Relaxed structures: Fm-3m Pt(111) on P42/mnm Bi2MgO6(101)

8 cells of Pt(111) on 1 of Bi2MgO6(101), with [1-21] along [010]; the film is strained by +0.1% and −2.1% in the plane and +1.5% along its normal. The learned potential PET-MAD placed the film on the substrate, for up to three pairs of terminations. DFT then relaxed up to 6 Å on each side of the interface, with the rest of the substrate held and the rest of the film rigid, and the same atoms of each slab alone.

The interface (Bi24Mg12O72Pt48), relaxed in r2SCAN+rVV10:
156
Lattice="4.826 0 0 0 10.8912 0 0 0 51.84" pbc="T T F"
O 4.08 1.371 6.677
O 3.162 6.817 6.679
O 1.143 4.669 6.757
O 1.264 10.111 6.755
Bi 0.09 3.08 7.151
Bi 2.325 8.527 7.151
Mg 0.045 0.154 8.283
Mg 2.367 5.6 8.281
O 3.429 3.827 8.37
O 3.806 9.275 8.376
O 1.087 1.927 8.542
O 1.323 7.371 8.537
O 3.442 0.859 9.738
O 3.798 6.303 9.737
Bi 2.447 2.72 9.893
O 1.396 4.546 9.853
Bi 4.793 8.164 9.892
O 1.015 9.992 9.856
O 3.877 3.389 11.232
O 3.365 8.834 11.234
Bi 4.825 5.257 11.285
Bi 2.416 10.703 11.286
O 1.462 1.679 11.431
O 0.951 7.125 11.432
O 3.899 0.484 12.612
O 3.34 5.93 12.612
Mg 0 2.338 12.73
Mg 2.413 7.783 12.73
O 0.927 4.191 12.848
O 1.486 9.636 12.848
O 3.368 2.984 14.037
O 3.871 8.429 14.037
Bi 2.413 4.867 14.172
Bi 0 10.312 14.172
O 0.927 1.306 14.274
O 1.486 6.751 14.274
O 3.34 0.062 15.513
O 3.899 5.508 15.513
Bi 2.413 1.947 15.615
Bi 0 7.393 15.615
O 1.458 3.83 15.749
O 0.955 9.275 15.749
O 3.899 2.623 16.939
O 3.34 8.068 16.939
Mg 0 4.476 17.056
Mg 2.413 9.922 17.056
O 1.486 0.883 17.174
O 0.927 6.329 17.174
O 3.368 5.122 18.364
O 3.871 10.568 18.364
Bi 0 1.559 18.498
Bi 2.413 7.005 18.498
O 0.927 3.444 18.6
O 1.486 8.89 18.6
O 3.34 2.201 19.839
O 3.899 7.646 19.839
Bi 2.413 4.085 19.941
Bi 0 9.531 19.941
O 0.955 0.522 20.075
O 1.458 5.968 20.075
O 3.899 4.761 21.265
O 3.34 10.207 21.265
Mg 2.413 1.169 21.383
Mg 0 6.614 21.383
O 1.486 3.022 21.5
O 0.927 8.467 21.5
O 3.871 1.815 22.69
O 3.368 7.261 22.69
Bi 0 3.698 22.824
Bi 2.413 9.143 22.824
O 1.486 0.137 22.926
O 0.927 5.583 22.926
O 3.34 4.339 24.165
O 3.899 9.785 24.165
Bi 0 0.778 24.267
Bi 2.413 6.224 24.267
O 0.955 2.661 24.402
O 1.458 8.107 24.402
O 3.34 1.454 25.591
O 3.899 6.9 25.591
Mg 2.413 3.307 25.709
Mg 0 8.753 25.709
O 1.486 5.16 25.827
O 0.927 10.606 25.827
O 3.852 3.973 27.017
O 3.389 9.417 27.015
Bi 2.405 0.391 27.143
Bi 0.011 5.837 27.145
O 1.455 2.261 27.227
O 0.959 7.707 27.23
O 3.815 1.063 28.57
Bi 4.812 2.918 28.551
O 3.43 6.506 28.575
Bi 2.432 8.362 28.551
O 0.976 4.776 28.718
O 1.439 10.219 28.711
O 3.395 3.643 29.927
O 3.853 9.086 29.919
Mg 0.023 0.002 30.069
O 0.962 1.826 30.071
Mg 2.4 5.448 30.083
O 1.461 7.269 30.078
Bi 2.416 2.507 31.36
Bi 0.004 7.953 31.36
O 3.577 0.692 31.572
O 1.366 4.437 31.613
O 3.687 6.129 31.587
O 1.067 9.877 31.586
Pt 1.257 10.06 33.542
Pt 3.684 0.484 33.551
Pt 1.225 4.617 33.575
Pt 3.619 5.93 33.574
Pt 1.244 1.872 33.759
Pt 3.683 3.21 33.762
Pt 1.249 7.337 33.766
Pt 3.635 8.674 33.752
Pt 0.322 0.497 35.916
Pt 2.759 4.625 35.941
Pt 0.34 5.936 35.942
Pt 2.733 10.071 35.894
Pt 2.779 1.889 36.045
Pt 0.373 3.24 36.017
Pt 2.776 7.323 36.02
Pt 0.359 8.679 36.042
Pt 1.919 0.507 38.25
Pt 4.357 1.871 38.287
Pt 1.94 3.248 38.298
Pt 4.334 4.604 38.26
Pt 1.921 5.963 38.263
Pt 4.352 7.318 38.298
Pt 1.942 8.696 38.281
Pt 4.329 10.056 38.254
Pt 3.529 0.516 40.557
Pt 1.116 1.878 40.557
Pt 3.529 3.239 40.557
Pt 1.116 4.6 40.557
Pt 3.529 5.962 40.557
Pt 1.116 7.323 40.557
Pt 3.529 8.685 40.557
Pt 1.116 10.046 40.557
Pt 0.309 0.514 42.841
Pt 2.722 1.876 42.841
Pt 0.309 3.237 42.841
Pt 2.722 4.599 42.841
Pt 0.309 5.96 42.841
Pt 2.722 7.321 42.841
Pt 0.309 8.683 42.841
Pt 2.722 10.044 42.841
Pt 1.916 0.517 45.165
Pt 4.329 1.878 45.165
Pt 1.916 3.239 45.165
Pt 4.329 4.601 45.165
Pt 1.916 5.962 45.165
Pt 4.329 7.324 45.165
Pt 1.916 8.685 45.165
Pt 4.329 10.046 45.165

The strained slab of Fm-3m Pt(111) alone (Pt48), relaxed in r2SCAN+rVV10:
48
Lattice="4.826 0 0 0 10.8912 0 0 0 25.6" pbc="T T F"
Pt 3.624 0.549 7.091
Pt 1.21 1.911 7.091
Pt 3.623 3.272 7.091
Pt 1.21 4.633 7.091
Pt 3.623 5.995 7.091
Pt 1.21 7.356 7.091
Pt 3.623 8.717 7.091
Pt 1.21 10.079 7.091
Pt 0.377 0.53 9.39
Pt 2.79 1.891 9.39
Pt 0.377 3.253 9.39
Pt 2.791 4.614 9.39
Pt 0.378 5.976 9.39
Pt 2.79 7.337 9.39
Pt 0.377 8.698 9.39
Pt 2.789 10.06 9.39
Pt 1.966 0.514 11.664
Pt 4.38 1.875 11.664
Pt 1.967 3.237 11.664
Pt 4.38 4.598 11.664
Pt 1.967 5.96 11.664
Pt 4.38 7.321 11.664
Pt 1.967 8.682 11.664
Pt 4.38 10.044 11.664
Pt 3.567 0.505 13.941
Pt 1.154 1.866 13.941
Pt 3.567 3.228 13.941
Pt 1.154 4.589 13.941
Pt 3.567 5.95 13.941
Pt 1.154 7.312 13.941
Pt 3.567 8.673 13.941
Pt 1.154 10.035 13.941
Pt 0.347 0.503 16.225
Pt 2.76 1.864 16.225
Pt 0.347 3.226 16.225
Pt 2.76 4.587 16.225
Pt 0.347 5.949 16.225
Pt 2.76 7.31 16.225
Pt 0.347 8.671 16.225
Pt 2.76 10.033 16.225
Pt 1.954 0.505 18.549
Pt 4.367 1.867 18.549
Pt 1.954 3.228 18.549
Pt 4.367 4.589 18.549
Pt 1.954 5.951 18.549
Pt 4.367 7.312 18.549
Pt 1.954 8.674 18.549
Pt 4.367 10.035 18.549

The interface (Bi24Mg12O72Pt48), relaxed in r2SCAN+rVV10:
156
Lattice="4.826 0 0 0 10.8912 0 0 0 53.76" pbc="T T F"
O 4.189 9.279 7.359
O 1.123 1.878 7.504
Mg 0.104 0.228 7.845
O 3.939 6.31 8.693
O 3.425 0.867 8.934
Bi 4.743 8.208 8.944
Bi 2.211 2.668 8.986
O 1.532 4.602 9.001
O 1.132 9.967 9.087
O 3.926 3.34 10.066
Bi 4.825 5.258 10.285
O 1.027 7.15 10.397
O 3.432 8.84 10.391
Bi 2.454 10.693 10.476
O 1.424 1.64 10.596
O 3.351 5.902 11.672
O 3.898 0.513 11.759
Mg 4.81 2.365 11.834
Mg 2.415 7.761 11.826
O 0.912 4.215 11.891
O 1.498 9.623 11.986
O 3.368 2.984 13.137
O 3.871 8.429 13.137
Bi 2.413 4.867 13.272
Bi 0 10.312 13.272
O 0.927 1.306 13.374
O 1.486 6.751 13.374
O 3.34 0.062 14.613
O 3.899 5.508 14.613
Bi 2.413 1.947 14.715
Bi 0 7.393 14.715
O 1.458 3.83 14.849
O 0.955 9.275 14.849
O 3.899 2.623 16.038
O 3.34 8.068 16.038
Mg 0 4.476 16.156
Mg 2.413 9.922 16.156
O 1.486 0.883 16.274
O 0.927 6.329 16.274
O 3.368 5.122 17.464
O 3.871 10.568 17.464
Bi 0 1.559 17.598
Bi 2.413 7.005 17.598
O 0.927 3.444 17.7
O 1.486 8.89 17.7
O 3.34 2.201 18.939
O 3.899 7.646 18.939
Bi 2.413 4.085 19.041
Bi 0 9.531 19.041
O 0.955 0.522 19.175
O 1.458 5.968 19.175
O 3.899 4.761 20.365
O 3.34 10.207 20.365
Mg 2.413 1.169 20.483
Mg 0 6.614 20.483
O 1.486 3.022 20.6
O 0.927 8.467 20.6
O 3.871 1.815 21.79
O 3.368 7.261 21.79
Bi 0 3.698 21.924
Bi 2.413 9.143 21.924
O 1.486 0.137 22.026
O 0.927 5.583 22.026
O 3.34 4.339 23.265
O 3.899 9.785 23.265
Bi 0 0.778 23.367
Bi 2.413 6.224 23.367
O 0.955 2.661 23.502
O 1.458 8.107 23.502
O 3.34 1.454 24.691
O 3.899 6.9 24.691
Mg 2.413 3.307 24.809
Mg 0 8.753 24.809
O 1.486 5.16 24.927
O 0.927 10.606 24.927
O 3.871 3.953 26.116
O 3.368 9.399 26.116
Bi 2.413 0.391 26.251
Bi 0 5.836 26.251
O 1.486 2.275 26.353
O 0.927 7.721 26.353
O 3.899 1.032 27.591
O 3.34 6.478 27.591
Bi 0 2.917 27.694
Bi 2.413 8.362 27.694
O 0.951 4.797 27.834
O 1.475 10.243 27.852
O 3.919 9.072 28.945
Mg 2.447 5.393 29.129
Mg 0.002 0.026 29.172
O 3.425 3.569 29.162
O 1.524 7.265 29.247
O 0.944 1.834 29.278
Bi 4.81 7.945 30.425
O 3.348 0.689 30.576
O 1.367 4.372 30.604
O 3.643 6.149 30.646
Bi 2.351 2.535 30.658
O 0.978 9.817 30.697
O 3.498 8.747 31.802
O 0.767 6.946 32.058
Bi 2.377 10.509 32.1
Bi 0.078 4.889 32.216
Mg 2.615 7.135 32.214
O 1.13 1.518 32.351
O 3.525 3.103 32.398
O 3.099 5.638 33.206
O 1.803 8.31 33.881
Pt 0.972 1.614 34.392
Pt 3.343 2.852 34.464
Pt 3.338 0.181 34.684
Pt 0.86 4.254 34.82
Pt 0.889 9.834 34.932
Pt 3.249 5.587 35.126
Pt 0.86 6.945 35.136
Pt 3.416 8.404 35.107
Pt 2.408 1.665 36.862
Pt 0.028 0.301 37.01
Pt 4.799 2.957 37.04
Pt 2.394 4.294 37.244
Pt 0.033 5.682 37.281
Pt 0.022 8.48 37.328
Pt 2.44 9.857 37.28
Pt 2.451 7.069 37.372
Pt 1.528 0.303 39.45
Pt 3.938 1.619 39.366
Pt 1.55 2.945 39.445
Pt 3.985 4.297 39.499
Pt 3.979 9.829 39.535
Pt 1.574 5.665 39.562
Pt 4.006 7.053 39.563
Pt 1.582 8.446 39.561
Pt 3.148 0.243 41.792
Pt 0.736 1.604 41.792
Pt 3.148 2.965 41.792
Pt 0.736 4.327 41.792
Pt 3.148 5.688 41.792
Pt 0.736 7.05 41.792
Pt 3.148 8.411 41.792
Pt 0.736 9.772 41.792
Pt 4.755 0.241 44.076
Pt 2.342 1.602 44.076
Pt 4.755 2.963 44.076
Pt 2.342 4.325 44.076
Pt 4.755 5.686 44.076
Pt 2.342 7.048 44.076
Pt 4.755 8.409 44.076
Pt 2.342 9.771 44.076
Pt 1.536 0.243 46.4
Pt 3.949 1.604 46.4
Pt 1.536 2.966 46.4
Pt 3.949 4.327 46.4
Pt 1.536 5.689 46.4
Pt 3.949 7.05 46.4
Pt 1.536 8.411 46.4
Pt 3.949 9.773 46.4
